Relaxed point defects in ZnGa2GeN4 (P1)

Each is one defect in a periodic cell, named by the atoms that it adds and removes. Nearby atoms may have rearranged, and its site needn't be the most stable one. Unless it was free, the lattice is the bulk crystal's, which may come from another functional.

N in place of one Zn atom (Ga16Ge8N33Zn7, charge -3), loosely relaxed in r2SCAN:
64
Lattice="-6.3739 5.5014 -5.1832 -6.3754 5.5005 5.1842 6.3806 5.5084 5.1823" pbc="T T T"
Ga -3.232 4.609 -2.598
Ga -7.965 7.298 -2.65
Zn -4.853 7.305 -2.512
N -6.462 6.309 -2.008
N -3.121 6.362 -1.866
Ga -1.69 3.647 0.016
Zn -6.389 6.398 0.003
Ge -3.182 6.439 -0.023
Ga -7.996 9.22 0.017
Ga -4.794 9.2 0.01
Ga -1.613 9.152 0.015
N -4.692 7.358 0.488
N -3.25 4.665 0.642
N -1.684 7.31 0.623
N -9.616 10.182 0.62
N -1.831 1.913 0.679
N -0.071 4.43 0.671
N -8.02 7.418 0.675
N -6.395 10.004 0.71
N -3.198 10.162 0.669
N -0.043 9.771 0.784
Ge -0.003 4.58 2.542
Zn 1.633 7.325 2.549
Zn -4.669 7.376 2.469
Ga -8.022 12.795 2.465
Ga -3.204 4.615 2.612
Ga -7.929 7.296 2.637
Ga -1.547 7.316 2.569
Ge -6.393 10.128 2.575
Ge -0.028 10.073 2.565
Zn -4.805 12.82 2.562
Ga -3.215 10.135 2.679
N -0.009 6.334 3.078
N -6.283 6.389 3.149
N -6.459 11.866 3.144
N -1.561 3.673 3.228
N -3.073 6.406 3.241
N -7.954 9.175 3.22
N -1.583 9.166 3.248
N -4.858 9.281 3.197
N 1.52 3.812 3.283
N 3.27 6.382 3.306
N 1.542 9.26 3.255
N -3.129 11.948 3.309
N -5.608 6.722 4.482
Ga -5.259 8.589 5.03
Zn 0.005 6.399 5.094
Ge -3.448 6.506 5.115
Ge 3.183 6.453 5.177
Ga -1.663 9.121 5.242
Ga 1.55 9.144 5.199
Zn -6.324 11.875 5.153
Ge -3.136 11.978 5.19
Ga -4.825 14.683 5.197
N -1.621 7.257 5.717
N 1.64 7.316 5.728
N -4.663 12.845 5.73
N -3.048 10.287 5.823
N -0.012 9.997 5.933
N -4.074 7.824 6.215
Ga -3.234 10.061 7.69
Ge -0.001 10.091 7.811
N -1.579 9.151 8.406
N 1.557 9.254 8.427

N in place of one Zn atom (Ga16Ge8N33Zn7, charge +2, atomic moments summing to 0.8 μB), loosely relaxed in r2SCAN:
64
Lattice="-6.3739 5.5014 -5.1832 -6.3754 5.5005 5.1842 6.3806 5.5084 5.1823" pbc="T T T"
N -4.762 6.875 -2.777
Ga -7.873 7.369 -2.641
N -6.019 6.423 -2.226
N -3.499 6.459 -2.104
Zn -0.034 0.854 -0.007
Ga -1.608 3.684 0.019
Zn -6.327 6.434 -0.021
Zn -0.011 6.405 -0.004
Ge -3.315 6.49 -0.02
Ga -7.932 9.139 0.013
Ga -4.796 9.216 -0.022
Ga -1.623 9.165 -0.004
N -1.67 1.853 0.631
N -3.214 4.695 0.596
N -8.027 7.312 0.625
N -1.754 7.326 0.579
N -4.744 7.404 0.593
N -9.553 10.093 0.618
N -0.028 4.487 0.745
N 0.005 9.946 0.681
N -3.18 10.172 0.653
N -6.386 10.003 0.751
Ge 0.073 10.012 2.528
Ga -8.009 12.864 2.536
Ga -3.214 4.633 2.609
Ge 0.011 4.629 2.618
Ga 3.16 4.639 2.63
Ga -7.948 7.301 2.589
Ga -1.63 7.322 2.569
Zn 1.58 7.273 2.564
Zn -4.816 7.365 2.596
Ga -9.596 10.003 2.562
Ge -6.383 10.102 2.62
Ga -3.197 10.127 2.619
Zn -4.791 12.809 2.591
N -0.102 6.385 3.148
N -1.553 3.691 3.226
N -6.413 6.344 3.193
N -7.955 9.192 3.231
N -1.521 9.225 3.207
N 1.57 9.207 3.244
N -6.522 11.856 3.171
N 1.551 3.872 3.269
N 3.263 6.439 3.31
N -4.821 9.269 3.342
N -3.006 11.922 3.295
N -3.185 6.44 3.369
Ga -4.778 14.614 5.136
Ge -3.149 6.378 5.231
Zn 0.016 6.409 5.161
Ge 3.184 6.46 5.18
Ga 1.581 9.135 5.198
Ga -1.589 9.184 5.186
Ge -3.168 11.944 5.165
Ga -4.8 9.184 5.323
N -4.687 12.811 5.727
N 1.68 7.331 5.772
N -1.698 7.359 5.804
N -3.175 10.147 5.832
N -0.003 10.023 5.87
N -4.703 7.162 6.168
Ge 0.004 10.11 7.76
N -1.569 9.187 8.395
N 1.556 9.258 8.387

N in place of one Zn atom (Ga16Ge8N33Zn7, charge -2, atomic moments summing to 0.7 μB), loosely relaxed in r2SCAN:
64
Lattice="-6.3739 5.5014 -5.1832 -6.3754 5.5005 5.1842 6.3806 5.5084 5.1823" pbc="T T T"
Ga -3.228 4.622 -2.58
Ga -7.965 7.292 -2.644
Zn -4.841 7.299 -2.534
N -6.454 6.317 -2.002
N -3.116 6.384 -1.86
Ga -1.674 3.637 0.023
Zn -6.39 6.398 -0.001
Ge -3.182 6.439 -0.013
Ga -7.978 9.192 0.005
Ga -4.787 9.186 0.005
Ga -1.598 9.164 0.034
N -4.696 7.345 0.521
N -1.687 7.315 0.639
N -8.045 7.396 0.64
N -9.569 10.174 0.635
N -1.791 1.893 0.675
N -0.056 4.43 0.676
N -3.234 4.669 0.657
N -6.387 9.994 0.708
N -3.196 10.16 0.659
N -0.029 9.825 0.776
Ge -0.002 4.574 2.547
Zn 1.598 7.332 2.549
Zn -4.679 7.37 2.483
Ga -7.977 12.801 2.536
Ga -3.205 4.62 2.627
Ga -8.032 7.342 2.576
Ga -1.56 7.316 2.58
Ge -6.394 10.116 2.572
Ge -0.021 10.085 2.569
Zn -4.795 12.825 2.568
Ga -3.208 10.131 2.662
N -0.031 6.326 3.098
N -6.444 6.391 3.098
N -1.565 3.674 3.224
N -7.961 9.185 3.222
N -1.578 9.165 3.25
N -4.849 9.263 3.188
N -6.433 11.848 3.162
N 1.527 3.787 3.268
N -3.106 6.42 3.309
N 3.235 6.392 3.308
N 1.547 9.268 3.256
N -3.135 11.934 3.304
N -5.796 6.736 4.287
Ga -5.217 8.656 5.012
Zn 0.054 6.389 5.105
Ge -3.187 6.49 5.201
Ge 3.197 6.457 5.183
Ga 1.566 9.148 5.199
Ga -1.653 9.153 5.238
Zn -6.326 11.878 5.167
Ge -3.165 11.959 5.18
Ga -4.814 14.703 5.202
N 1.664 7.327 5.741
N -4.67 12.858 5.733
N -1.549 7.29 5.777
N -3.095 10.254 5.826
N -0.01 9.994 5.919
N -4.157 7.683 6.112
Ga -3.237 10.086 7.712
Ge -0.016 10.066 7.787
N -1.579 9.158 8.418
N 1.548 9.275 8.432

N in place of one Ga atom (Ga15Ge8N33Zn8, charge +2), loosely relaxed in r2SCAN:
64
Lattice="-6.3739 5.5014 -5.1832 -6.3754 5.5005 5.1842 6.3806 5.5084 5.1823" pbc="T T T"
Ga -7.984 7.292 -2.624
Zn -4.806 7.278 -2.63
N -6.43 6.35 -2.008
N -3.123 6.439 -1.929
N -4.994 9.131 -1.546
N -5.241 8.869 -0.185
Ge -3.164 6.559 -0.1
Ga -1.581 3.724 0.017
Zn -6.522 6.333 -0.045
Ga -8.037 9.102 -0.047
Ga -1.571 9.238 0.047
N -4.807 7.76 0.397
N -6.145 9.698 0.478
N -1.675 1.92 0.625
N -3.227 4.785 0.602
N -1.693 7.386 0.629
N -9.503 10.173 0.623
N -8.087 7.337 0.666
N 0.06 10.024 0.719
N -3.042 10.241 0.68
N 0.032 4.491 0.785
Ga -7.914 12.794 2.546
Ga -3.241 4.652 2.582
Ga -7.981 7.286 2.609
Ga -1.581 7.332 2.581
Zn 1.592 7.334 2.574
Zn -4.815 7.378 2.599
Ge -6.277 10.012 2.569
Ga -9.547 10.117 2.598
Ga -3.145 10.13 2.567
Ge 0.032 10.097 2.587
Zn -4.758 12.829 2.589
Ge -0.083 4.609 2.655
Ga 3.241 4.598 2.732
N -6.412 6.353 3.133
N -6.398 11.769 3.074
N -1.625 3.666 3.199
N -0.051 6.347 3.161
N -7.891 9.175 3.188
N -1.519 9.177 3.245
N 1.594 9.274 3.229
N -3.157 6.447 3.266
N 3.222 6.393 3.332
N -4.753 9.254 3.261
N -3.121 11.9 3.342
Zn 0.095 6.456 5.13
Zn -6.361 11.898 5.144
Zn -6.365 6.433 5.169
Ge 3.211 6.447 5.218
Ge -3.178 6.467 5.153
Ga -4.766 9.161 5.212
Ga -1.582 9.156 5.213
Ga 1.607 9.173 5.171
Ge -3.223 11.93 5.201
Ga -4.763 14.666 5.184
N -4.717 12.843 5.749
N -4.674 7.35 5.769
N -1.634 7.309 5.792
N 1.71 7.367 5.771
N 0.017 10.011 5.902
N -3.192 10.133 5.914
Ge 0.023 10.104 7.78
N -1.514 9.14 8.423
N 1.564 9.266 8.42

N in place of one Ga atom (Ga15Ge8N33Zn8, charge -2), loosely relaxed in r2SCAN:
64
Lattice="-6.3739 5.5014 -5.1832 -6.3754 5.5005 5.1842 6.3806 5.5084 5.1823" pbc="T T T"
Ga -3.194 4.622 -2.578
Ga -7.941 7.343 -2.63
Zn -4.715 7.487 -2.575
N -6.378 6.418 -2.03
N -3.12 6.421 -1.889
Ga -1.59 3.663 0
Zn -6.383 6.408 -0.004
Ge -3.185 6.469 -0.021
Ga -7.979 9.14 0.013
Ga -1.562 9.186 0.012
Ga -4.715 9.208 0.07
N -4.701 7.348 0.534
N -1.689 1.849 0.612
N -3.171 4.673 0.628
N -1.692 7.345 0.65
N -9.552 10.174 0.635
N -0.004 4.498 0.708
N -8.101 7.313 0.653
N -6.396 9.97 0.692
N 0.04 10.027 0.731
N -3.137 10.15 0.764
Zn -4.842 7.291 2.55
Ga -3.156 4.643 2.61
Ge 0.041 4.633 2.601
Ga -8.097 7.142 2.595
Ga -1.591 7.348 2.573
Zn 1.554 7.337 2.561
Ge -6.404 10.013 2.565
Ge 0.047 10.152 2.59
Ga -7.919 12.82 2.602
Zn -4.833 12.849 2.578
N 2.876 4.81 2.828
Ga -3.183 10.126 2.841
N -6.428 11.746 3.142
N -1.545 3.691 3.228
N -6.476 6.313 3.154
N -0.085 6.381 3.153
N -7.992 9.081 3.207
N -4.881 9.181 3.188
N -1.45 9.181 3.21
N 1.581 9.287 3.247
N -3.132 12.034 3.227
N 1.753 4.054 3.321
N 3.041 6.203 3.337
N -3.146 6.446 3.307
N -7.596 14.486 3.367
Zn -6.378 11.919 5.143
Ge -3.215 11.952 5.106
Zn -6.358 6.417 5.162
Zn 0 6.405 5.161
Ge 3.159 6.399 5.24
Ge -3.191 6.479 5.183
Ga -4.792 9.163 5.161
Ga -1.572 9.178 5.218
Ga 1.603 9.165 5.196
N -3.182 10.13 5.172
Ga -4.779 14.673 5.164
N -4.702 12.852 5.737
N -1.676 7.35 5.835
N 1.661 7.35 5.758
N -4.697 7.358 5.78
N 0.02 10.002 5.916
Ge 0.02 10.054 7.807
N 1.644 9.295 8.41

N in place of one Ga atom (Ga15Ge8N33Zn8, charge -4), loosely relaxed in r2SCAN:
64
Lattice="-6.3739 5.5014 -5.1832 -6.3754 5.5005 5.1842 6.3806 5.5084 5.1823" pbc="T T T"
Zn -4.79 7.213 -2.571
Ga -7.913 7.368 -2.611
N -6.463 6.284 -1.999
N -3.093 6.368 -1.876
N -4.992 9 -1.818
Ga -1.618 3.636 -0.049
Zn -6.35 6.401 0.004
Ge -3.183 6.446 -0.011
Ga -7.904 9.185 -0.021
Ga -4.7 9.184 0.043
Ga -1.601 9.202 -0.009
N -0.131 4.525 0.63
N -3.201 4.649 0.621
N -4.676 7.324 0.595
N -1.681 7.348 0.631
N -8.033 7.369 0.634
N -9.524 10.158 0.622
N -1.635 1.854 0.661
N -6.344 9.997 0.729
N 0.031 10 0.7
N -3.144 10.189 0.735
N 2 4.394 2.238
Ge 0.128 4.652 2.509
Ga -3.164 4.614 2.6
Zn 1.646 7.181 2.563
Ga -7.968 7.267 2.592
Ga -1.564 7.293 2.563
Zn -4.787 7.358 2.607
Ga -9.543 10.077 2.597
Ge -6.335 10.084 2.609
Ge 0.023 10.07 2.565
Ga -7.949 12.853 2.606
Zn -4.809 12.885 2.565
Ga -3.186 10.146 2.905
N -6.405 6.33 3.141
N -6.407 11.843 3.13
N -1.541 3.72 3.204
N -0.06 6.359 3.191
N -1.461 9.107 3.185
N -7.91 9.18 3.178
N 1.579 9.275 3.213
N -3.126 12.087 3.222
N -3.122 6.417 3.303
N -4.858 9.225 3.283
N 3.274 6.713 3.432
Zn -6.351 6.422 5.145
N -3.077 10.188 5.088
Zn -6.355 11.91 5.128
Ge -3.148 12.003 5.104
Zn 0.03 6.402 5.181
Ge -3.184 6.464 5.175
Ge 3.211 6.471 5.193
Ga 1.603 9.142 5.153
Ga -1.533 9.162 5.193
Ga -4.761 14.664 5.173
Ga -4.687 9.239 5.552
N -4.673 12.845 5.734
N -4.69 7.294 5.784
N -1.675 7.346 5.835
N 1.675 7.356 5.773
N 0.035 9.987 5.912
Ge -0.006 10.074 7.802
N 1.607 9.308 8.425
N -1.384 9.091 8.48

N in place of one Ga atom (Ga15Ge8N33Zn8, charge +1, atomic moments summing to 0.8 μB), loosely relaxed in r2SCAN:
64
Lattice="-6.3739 5.5014 -5.1832 -6.3754 5.5005 5.1842 6.3806 5.5084 5.1823" pbc="T T T"
Ga -7.989 7.29 -2.624
Zn -4.818 7.293 -2.618
N -6.445 6.34 -2.028
N -3.131 6.443 -1.918
N -4.954 9.154 -1.579
N -5.147 8.927 -0.154
Ge -3.21 6.593 -0.078
Ga -1.583 3.742 0.005
Zn -6.467 6.377 -0.041
Ga -8 9.095 -0.032
Ga -1.567 9.229 0.044
N -4.852 7.662 0.389
N -6.163 9.715 0.497
N -1.676 1.935 0.621
N -3.23 4.792 0.601
N -1.693 7.381 0.629
N -9.5 10.167 0.621
N -8.097 7.321 0.663
N 0.063 10.017 0.714
N -3.017 10.259 0.69
N 0.033 4.489 0.781
Zn -4.811 7.383 2.549
Ge -6.267 10.022 2.533
Ga -3.236 4.648 2.582
Ga -7.979 7.287 2.601
Ga -1.577 7.319 2.58
Zn 1.589 7.33 2.575
Ga -9.547 10.126 2.6
Ga -3.143 10.128 2.573
Ge 0.026 10.097 2.583
Ga -7.925 12.795 2.554
Zn -4.765 12.829 2.588
Ge -0.064 4.583 2.659
Ga 3.184 4.585 2.766
N -6.409 6.356 3.135
N -6.403 11.773 3.078
N -1.624 3.662 3.202
N -0.05 6.332 3.162
N -7.885 9.182 3.177
N -1.519 9.167 3.247
N 1.59 9.274 3.228
N -3.159 6.443 3.267
N 3.229 6.403 3.332
N -4.753 9.254 3.255
N -3.129 11.899 3.344
Zn 0.098 6.409 5.141
Zn -6.37 11.897 5.144
Zn -6.365 6.434 5.168
Ge -3.178 6.463 5.153
Ge 3.214 6.46 5.214
Ga -4.769 9.157 5.203
Ga -1.586 9.157 5.22
Ga 1.6 9.18 5.174
Ge -3.222 11.921 5.208
Ga -4.755 14.661 5.183
N -4.72 12.839 5.747
N -4.674 7.347 5.769
N -1.634 7.304 5.796
N 1.706 7.371 5.766
N 0.008 10.015 5.9
N -3.2 10.127 5.923
Ge 0.012 10.107 7.777
N -1.526 9.148 8.423
N 1.56 9.269 8.418

N in place of one Ga atom (Ga15Ge8N33Zn8, charge -1, atomic moments summing to 0.7 μB), loosely relaxed in r2SCAN:
64
Lattice="-6.3739 5.5014 -5.1832 -6.3754 5.5005 5.1842 6.3806 5.5084 5.1823" pbc="T T T"
Ga -3.183 4.622 -2.582
Ga -7.93 7.326 -2.64
Zn -4.705 7.445 -2.586
N -6.371 6.403 -2.035
N -3.116 6.416 -1.885
Ga -1.594 3.652 0.001
Zn -6.375 6.4 -0.008
Ge -3.178 6.463 -0.018
Ga -7.963 9.138 0.02
Ga -1.555 9.176 0.015
Ga -4.711 9.21 0.099
N -4.694 7.351 0.525
N -1.696 1.827 0.592
N -3.165 4.666 0.635
N -1.678 7.338 0.646
N -9.54 10.166 0.628
N 0.003 4.472 0.724
N -8.092 7.311 0.652
N -6.386 9.978 0.698
N 0.046 10.014 0.724
N -3.131 10.137 0.781
Zn -4.831 7.293 2.548
Ga -3.162 4.633 2.613
Ge 0.015 4.665 2.586
Ga -8.055 7.161 2.585
Ga -1.592 7.35 2.571
Zn 1.538 7.37 2.556
Ge -6.4 10.03 2.571
Ge 0.052 10.139 2.584
Ga -7.929 12.837 2.606
Zn -4.83 12.842 2.578
N 2.713 4.946 2.735
Ga -3.176 10.122 2.857
N -1.499 3.683 3.223
N -6.464 6.313 3.156
N -0.072 6.389 3.16
N -7.984 9.084 3.211
N -4.882 9.188 3.191
N -1.445 9.175 3.21
N 1.594 9.282 3.249
N -6.432 11.766 3.154
N -3.125 12.037 3.226
N 1.712 4.081 3.326
N -3.137 6.435 3.305
N 3.064 6.17 3.367
Ge -3.205 11.949 5.104
Zn -6.347 6.405 5.159
Zn -0.007 6.409 5.175
Ge -3.184 6.472 5.182
Ga -4.782 9.152 5.156
Ga -1.562 9.172 5.215
Ga 1.607 9.167 5.201
N -3.173 10.126 5.182
Zn -6.363 11.906 5.153
Ga -4.765 14.666 5.169
Ge 3.148 6.379 5.282
N -4.689 12.844 5.747
N -1.675 7.347 5.837
N 1.661 7.345 5.752
N -4.692 7.35 5.778
N 0.024 9.998 5.917
Ge 0.001 10.054 7.807
N 1.624 9.284 8.415
N -1.368 9.069 8.501

N in place of one Ga atom (Ga15Ge8N33Zn8, charge -3, atomic moments summing to 0.7 μB), loosely relaxed in r2SCAN:
64
Lattice="-6.3739 5.5014 -5.1832 -6.3754 5.5005 5.1842 6.3806 5.5084 5.1823" pbc="T T T"
Zn -4.772 7.199 -2.578
Ga -7.92 7.353 -2.627
N -6.451 6.302 -2.006
N -3.084 6.37 -1.875
N -4.956 9.027 -1.845
Ga -1.597 3.646 -0.027
Zn -6.355 6.404 0.003
Ge -3.172 6.454 -0.012
Ga -7.921 9.179 0
Ga -1.594 9.201 -0.013
Ga -4.713 9.189 0.071
N -1.643 1.853 0.64
N -3.178 4.659 0.628
N -4.674 7.334 0.577
N -1.67 7.347 0.635
N -8.037 7.366 0.639
N -9.529 10.165 0.626
N -0.075 4.512 0.673
N -6.352 9.998 0.73
N 0.032 10.007 0.702
N -3.15 10.184 0.722
N 1.942 4.361 2.28
Ga -3.177 4.622 2.605
Ge 0.041 4.675 2.552
Ga -7.989 7.245 2.598
Zn 1.642 7.249 2.576
Zn -4.789 7.346 2.596
Ga -1.57 7.314 2.566
Ga -9.538 10.083 2.601
Ge -6.344 10.077 2.611
Ge 0.029 10.081 2.565
Ga -7.938 12.849 2.606
Zn -4.805 12.876 2.557
Ga -3.178 10.151 2.885
N -6.405 6.334 3.14
N -6.402 11.831 3.141
N -1.544 3.712 3.214
N -0.056 6.38 3.197
N -1.461 9.127 3.188
N -7.916 9.164 3.198
N 1.585 9.28 3.222
N -3.123 12.078 3.225
N -3.119 6.422 3.305
N -4.854 9.223 3.28
N 3.252 6.544 3.368
Zn -6.345 6.423 5.142
N -3.082 10.187 5.131
Zn -6.342 11.921 5.139
Ge -3.152 12.003 5.107
Zn 0.033 6.413 5.194
Ge -3.175 6.468 5.178
Ge 3.208 6.459 5.162
Ga -1.528 9.167 5.197
Ga 1.612 9.155 5.166
Ga -4.764 14.667 5.171
Ga -4.695 9.221 5.417
N -4.669 12.852 5.743
N -4.681 7.316 5.783
N -1.668 7.349 5.836
N 1.689 7.358 5.757
N 0.041 9.993 5.913
Ge -0.009 10.076 7.802
N 1.604 9.301 8.422
N -1.397 9.094 8.472

N in place of one Ge atom (Ga16Ge7N33Zn8, charge +1), loosely relaxed in r2SCAN:
64
Lattice="-6.3739 5.5014 -5.1832 -6.3754 5.5005 5.1842 6.3806 5.5084 5.1823" pbc="T T T"
Zn -4.881 7.34 -2.644
Ga -3.206 4.629 -2.55
Ga -8.001 7.321 -2.55
N -6.456 6.318 -2.014
N -3.186 6.457 -1.909
Ga -4.869 9.227 -0.05
Zn -6.392 6.411 -0.006
Ge -3.224 6.47 -0.038
Ga -8.025 9.139 -0.044
Ga -1.609 9.159 0.007
Ga -1.6 3.701 0.175
N -4.714 7.406 0.503
N -3.21 4.69 0.65
N -1.685 7.321 0.606
N -3.214 10.152 0.601
N -1.67 1.852 0.666
N -8.075 7.332 0.682
N -6.439 9.972 0.729
N -0.025 9.982 0.709
N -9.593 10.159 0.67
N 0.164 4.597 1.043
N 0.45 4.847 2.391
Ga -1.579 7.187 2.514
Zn -4.794 7.322 2.548
Zn 1.709 7.391 2.542
Ga -7.942 7.332 2.612
Ga -3.213 10.046 2.601
Ge -6.388 10.086 2.603
Ge -0.007 10.089 2.578
Ga -7.965 12.789 2.557
Zn -4.788 12.81 2.576
Ga -3.218 4.548 2.652
N 1.356 3.998 3.037
N 0.05 5.965 2.988
N -6.421 6.335 3.159
N -1.526 9.066 3.188
N 1.542 9.246 3.247
N -6.439 11.83 3.172
N -1.768 3.564 3.277
N -3.124 6.384 3.294
N 3.252 6.411 3.314
N -7.923 9.199 3.33
N -4.855 9.238 3.28
N -3.154 11.822 3.292
Zn 0.036 6.33 5.157
Zn -6.369 6.399 5.17
Ge -3.195 6.429 5.17
Ge 3.2 6.468 5.188
Ga -4.733 9.147 5.223
Ga -1.561 9.131 5.168
Ga 1.587 9.16 5.201
Zn -6.35 11.949 5.152
Ge -3.172 11.946 5.153
Ga -4.795 14.668 5.177
N -4.691 7.337 5.746
N 1.664 7.324 5.722
N -1.648 7.301 5.775
N -3.142 10.147 5.8
N -4.685 12.832 5.757
N -0.008 9.99 5.894
Ga -3.145 10.16 7.741
Ge -0.021 10.096 7.768
N -1.604 9.158 8.392
N 1.487 9.239 8.422

N in place of one Ge atom (Ga16Ge7N33Zn8, charge -1), loosely relaxed in r2SCAN:
64
Lattice="-6.3739 5.5014 -5.1832 -6.3754 5.5005 5.1842 6.3806 5.5084 5.1823" pbc="T T T"
Ga -8.004 7.301 -2.567
Zn -4.872 7.415 -2.622
Ga -3.198 4.641 -2.537
N -6.442 6.322 -2.028
N -3.171 6.472 -1.901
N -8.35 8.957 -1.824
Ga -4.869 9.222 -0.112
Zn -6.367 6.421 -0.016
Ge -3.198 6.479 -0.027
Ga -8.03 9.148 -0.022
Ga -1.598 9.158 0.002
Ga -1.519 3.727 0.204
N -4.694 7.409 0.511
N -3.196 4.689 0.642
N -1.665 7.328 0.618
N -3.208 10.151 0.589
N -1.665 1.853 0.659
N -8.038 7.334 0.69
N -6.428 9.982 0.714
N -0.008 9.99 0.701
N -9.587 10.193 0.686
N 0.131 4.588 0.977
N 0.217 4.694 2.514
Ga -1.495 7.135 2.548
Zn -4.778 7.335 2.547
Zn 1.644 7.323 2.534
Ga -3.245 4.573 2.64
Ga -7.931 7.351 2.623
Ga -3.201 10.018 2.584
Ge -6.375 10.103 2.589
Ge 0.011 10.086 2.574
Ga -7.952 12.808 2.559
Zn -4.772 12.817 2.58
N 0.125 6.095 2.983
N 1.413 3.975 3.06
N -6.406 6.35 3.157
N -1.511 9.061 3.182
N 1.562 9.252 3.239
N -6.428 11.843 3.175
N -3.121 6.4 3.294
N 3.291 6.447 3.314
N -7.91 9.218 3.325
N -4.851 9.242 3.271
N -3.144 11.786 3.273
Zn 0.035 6.329 5.05
Ge -3.141 11.968 5.134
Zn -6.351 6.416 5.172
Ge -3.188 6.457 5.17
Ge 3.206 6.476 5.178
Ga -1.563 9.147 5.161
Ga -4.753 9.203 5.24
Ga 1.604 9.157 5.191
Zn -6.308 11.913 5.191
Ga -4.765 14.68 5.157
N 1.668 7.325 5.729
N -4.68 7.368 5.747
N -4.637 12.869 5.714
N -1.639 7.321 5.781
N -3.123 10.172 5.788
N 0.002 9.998 5.881
Ge -0.041 10.113 7.759
Ga -3.205 10.182 7.751
N -1.605 9.178 8.386
N 1.462 9.259 8.404

N in place of one Ge atom (Ga16Ge7N33Zn8, charge -3), loosely relaxed in r2SCAN:
64
Lattice="-6.3739 5.5014 -5.1832 -6.3754 5.5005 5.1842 6.3806 5.5084 5.1823" pbc="T T T"
Ga -3.217 4.536 -2.591
Ga -7.943 7.29 -2.596
Zn -4.828 7.36 -2.597
N -6.419 6.319 -1.986
N -3.107 7.341 -0.122
Zn -6.091 6.412 0.016
Zn -0.174 6.411 0.046
Ga -7.965 9.111 0.002
Ga -1.698 9.114 0.025
Ga -4.752 9.19 0.038
Ga -1.652 3.677 0.076
N -1.651 1.794 0.644
N -7.999 7.281 0.634
N -4.413 7.435 0.625
N -9.582 9.957 0.578
N -3.193 4.469 0.739
N -0.018 4.485 0.724
N -6.412 9.986 0.734
N -0.023 9.968 0.712
N -3.189 10.225 0.665
N -1.84 7.371 0.758
N -9.564 11.861 2.405
Ga -3.212 4.618 2.612
Ge -0.014 4.597 2.589
Ga 3.178 4.604 2.624
Ga -7.936 7.292 2.58
Zn -4.668 7.289 2.616
Zn 1.561 7.316 2.574
Ge -6.408 10.106 2.608
Ga -3.206 10.142 2.615
Ge 0.007 10.085 2.587
Ga -7.995 12.817 2.581
Zn -4.829 12.818 2.572
Ga -1.708 7.264 2.667
N -6.392 6.343 3.124
N -0.079 6.346 3.134
N -1.525 3.635 3.235
N -1.577 9.202 3.229
N -4.83 9.3 3.234
N -6.472 11.846 3.21
N 1.545 3.791 3.265
N 3.252 6.417 3.303
N -7.938 9.141 3.255
N 1.537 9.225 3.265
N -3.139 11.936 3.315
N -3.144 6.335 3.514
Zn -6.358 6.375 5.14
Zn -0.007 6.401 5.138
Ge 3.19 6.479 5.187
Ga -4.808 9.174 5.172
Ga -1.562 9.203 5.185
Ga 1.648 9.169 5.238
Ge -3.187 11.956 5.189
Ga -4.821 14.604 5.171
Ge -3.195 6.41 5.519
N 1.652 7.297 5.746
N -4.782 7.392 5.701
N -4.743 12.778 5.747
N -1.588 7.421 5.772
N -3.184 10.161 5.826
N 0.023 10.014 5.896
Ge 0.009 10.094 7.765
N -1.554 9.189 8.412
N 1.519 9.229 8.427

N in place of one Ge atom (Ga16Ge7N33Zn8, charge -5), loosely relaxed in r2SCAN:
64
Lattice="-6.3739 5.5014 -5.1832 -6.3754 5.5005 5.1842 6.3806 5.5084 5.1823" pbc="T T T"
Zn -4.799 7.427 -2.597
Ga -7.95 7.273 -2.538
N -6.378 6.35 -2.035
N -3.111 6.407 -1.898
Zn -6.339 6.381 -0.029
Ge -3.219 6.423 -0.041
Ga -7.888 9.202 0.042
Ga -4.801 9.186 -0.027
Ga -1.593 9.098 0.088
Ga -1.514 3.782 0.388
N -3.353 4.644 0.561
N -8.036 7.326 0.622
N -4.691 7.334 0.562
N -9.552 10.17 0.643
N -3.134 10.19 0.629
N -1.628 1.842 0.695
N -1.673 7.238 0.662
N 0.008 9.98 0.71
N -6.348 9.961 0.871
N -1.193 4.472 2.225
Ga -1.338 6.462 2.511
Zn -4.713 7.309 2.546
Ga -3.28 4.572 2.552
Ga 3.132 4.596 2.648
Ga -7.947 7.334 2.573
Zn 1.6 7.3 2.585
Ga -9.535 10.118 2.611
Ga -3.153 10.125 2.577
Ge -0.01 10.084 2.601
Ga -7.982 12.848 2.577
Zn -4.76 12.862 2.574
Ge -6.37 10.074 2.944
N -6.412 11.95 3.048
N -6.406 6.345 3.137
N -8.022 9.122 3.192
N -4.673 9.186 3.154
N 1.594 9.341 3.181
N -1.575 9.36 3.225
N -1.78 3.557 3.312
N 1.699 3.698 3.307
N -3.146 6.332 3.322
N 3.302 6.413 3.303
N -3.166 11.917 3.32
N 0.021 7.011 3.532
N -6.307 10.062 4.973
Ga -4.706 9.147 5.137
Ga -1.564 9.106 5.092
Ga 1.538 9.094 5.087
Zn -6.312 11.998 5.092
Zn -6.363 6.412 5.159
Ge -3.197 6.449 5.164
Ge 3.255 6.477 5.17
Ge -3.165 11.937 5.179
Ga -4.75 14.686 5.195
Zn 0.062 6.31 5.277
N -4.707 7.334 5.744
N 1.783 7.352 5.796
N -3.147 10.16 5.838
N -4.648 12.868 5.761
N -1.748 7.362 5.857
N -0.02 9.955 5.895
Ge -0.028 10.093 7.769
N 1.495 9.267 8.439
N -1.536 9.185 8.454
